Relaxed crystal structures

Ca4EuO(BO3)3 (Cm), relaxed in r2SCAN:
{"group": "Cm", "cell": {"a": 8.057, "b": 16.033, "c": 3.567, "beta": 101.4}, "sites": [["Ca", "4b", 0, 0.113, 0], ["Ca", "4b", 0.1246, 0.3168, 0.3321], ["Eu", "2a", 0.3587, 0, 0.6734], ["B", "2a", 0.7336, 0, 0.3737], ["B", "4b", 0.3123, 0.194, 0.7569], ["O", "2a", 0.1841, 0, 0.0874], ["O", "2a", 0.5586, 0, 0.2772], ["O", "4b", 0.1552, 0.17, 0.5595], ["O", "4b", 0.3283, 0.2687, 0.9503], ["O", "4b", 0.32, 0.4255, 0.4212], ["O", "4b", 0.4523, 0.1442, 0.756]]}

Eu3(BO3)2 (C2/c), relaxed in r2SCAN:
{"group": "C2/c", "cell": {"a": 9.664, "b": 9.057, "c": 6.85, "beta": 99.03}, "sites": [["Eu", "4e", 0, 0.1155, 0.25], ["Eu", "8f", 0.187, 0.4381, 0.0669], ["B", "8f", 0.1375, 0.2432, 0.6262], ["O", "8f", 0.0462, 0.3267, 0.4952], ["O", "8f", 0.1374, 0.0905, 0.6127], ["O", "8f", 0.2353, 0.3124, 0.7663]]}

Sr3(BO3)2 (C2/c), no spin, relaxed in r2SCAN:
{"group": "C2/c", "cell": {"a": 9.739, "b": 9.061, "c": 6.858, "beta": 98.28}, "sites": [["Sr", "4e", 0, 0.1139, 0.25], ["Sr", "8f", 0.1859, 0.4352, 0.0779], ["B", "8f", 0.1358, 0.245, 0.6213], ["O", "8f", 0.0502, 0.3294, 0.4862], ["O", "8f", 0.1346, 0.0921, 0.6076], ["O", "8f", 0.2275, 0.3138, 0.7671]]}

Ca2Eu(BO3)2 (C2/c), relaxed in r2SCAN:
{"group": "C2/c", "cell": {"a": 9.553, "b": 8.912, "c": 6.346, "beta": 97.12}, "sites": [["Eu", "4e", 0, 0.1026, 0.25], ["Ca", "8f", 0.1715, 0.4201, 0.1217], ["B", "8f", 0.1372, 0.2651, 0.6267], ["O", "8f", 0.0665, 0.3499, 0.4637], ["O", "8f", 0.1276, 0.1111, 0.6235], ["O", "8f", 0.2241, 0.3357, 0.7879]]}

B14O (R3m), relaxed in r2SCAN:
{"group": "R3m", "cell": {"a": 5.738, "c": 12.19}, "sites": [["B", "9b", 0.8923, 0.1077, 0.113], ["B", "9b", 0.1058, 0.8942, 0.8829], ["B", "9b", 0.1553, 0.8447, 0.0207], ["B", "9b", 0.8328, 0.1672, 0.9699], ["O", "3a", 0, 0, 0.3787], ["B", "3a", 0, 0, 0.49], ["B", "3a", 0, 0, 0.6144]]}

Eu2B2O5 (P21/c), relaxed in r2SCAN:
{"group": "P2_1/c", "cell": {"a": 7.705, "b": 5.351, "c": 11.765, "beta": 87.18}, "sites": [["Eu", "4e", 0.3785, 0.1246, 0.3602], ["Eu", "4e", 0.881, 0.1244, 0.3677], ["B", "4e", 0.3332, 0.0996, 0.0911], ["B", "4e", 0.1544, 0.9121, 0.9081], ["O", "4e", 0.2157, 0.0353, 1.006], ["O", "4e", 0.3745, 0.9216, 0.1675], ["O", "4e", 0.3861, 0.3408, 0.0903], ["O", "4e", 0.1228, 0.0681, 0.8204], ["O", "4e", 0.131, 0.6612, 0.912]]}

EuB2O4 (Pccn), relaxed in r2SCAN:
{"group": "Pccn", "cell": {"a": 8.775, "b": 14.326, "c": 5.078}, "sites": [["Eu", "8e", 0.3859, 0.1419, 0.1263], ["B", "8e", 0.546, 0.1368, 0.6278], ["B", "8e", 0.7471, 0.0526, 0.3754], ["O", "8e", 0.4098, 0.1829, 0.629], ["O", "8e", 0.7407, 0.996, 0.1254], ["O", "8e", 0.6101, 0.1107, 0.393], ["O", "8e", 0.885, 0.1122, 0.3597]]}

EuB2O4 (Pccn), relaxed in HSE06:
{"group": "Pccn", "cell": {"a": 8.811, "b": 14.412, "c": 5.079}, "sites": [["Eu", "8e", 0.3875, 0.1406, 0.1251], ["B", "8e", 0.5469, 0.1376, 0.6264], ["B", "8e", 0.7473, 0.0543, 0.3741], ["O", "8e", 0.4107, 0.1826, 0.6276], ["O", "8e", 0.7404, 0.9983, 0.1241], ["O", "8e", 0.6113, 0.1121, 0.3925], ["O", "8e", 0.8845, 0.1131, 0.3575]]}

EuB2O4 (C2/c), relaxed in r2SCAN:
{"group": "C2/c", "cell": {"a": 14.558, "b": 8.775, "c": 5.078, "beta": 100.25}, "sites": [["Eu", "8f", 0.8919, 0.1359, 0.9463], ["B", "8f", 0.8868, 0.296, 0.4421], ["B", "8f", 0.8026, 0.4972, 0.6516], ["O", "8f", 0.9329, 0.1597, 0.4645], ["O", "8f", 0.746, 0.4907, 0.8726], ["O", "8f", 0.8608, 0.3602, 0.6637], ["O", "8f", 0.8622, 0.6351, 0.6977]]}

EuB2O4 (R-3), relaxed in r2SCAN:
{"group": "R-3", "cell": {"a": 6.991, "c": 18.327}, "sites": [["Eu", "3b", 0, 0, 0.5], ["Eu", "6c", 0, 0, 0.3028], ["B", "18f", 0.183, 0.2177, 0.0791], ["O", "18f", 0.3567, 0.4184, 0.0725], ["O", "18f", 0.212, 0.0336, 0.0818]]}

EuB2O4 (P21/c), relaxed in r2SCAN:
{"group": "P2_1/c", "cell": {"a": 5.358, "b": 11.353, "c": 4.886, "beta": 108.59}, "sites": [["Eu", "4e", 0.1865, 0.1024, 0.3292], ["B", "4e", 0.2712, 0.7292, 0.8001], ["B", "4e", 0.4629, 0.5846, 0.5505], ["O", "4e", 0.1109, 0.7383, 0.996], ["O", "4e", 0.2906, 0.0109, 0.8633], ["O", "4e", 0.3689, 0.6089, 0.7934], ["O", "4e", 0.4982, 0.6896, 0.4046]]}
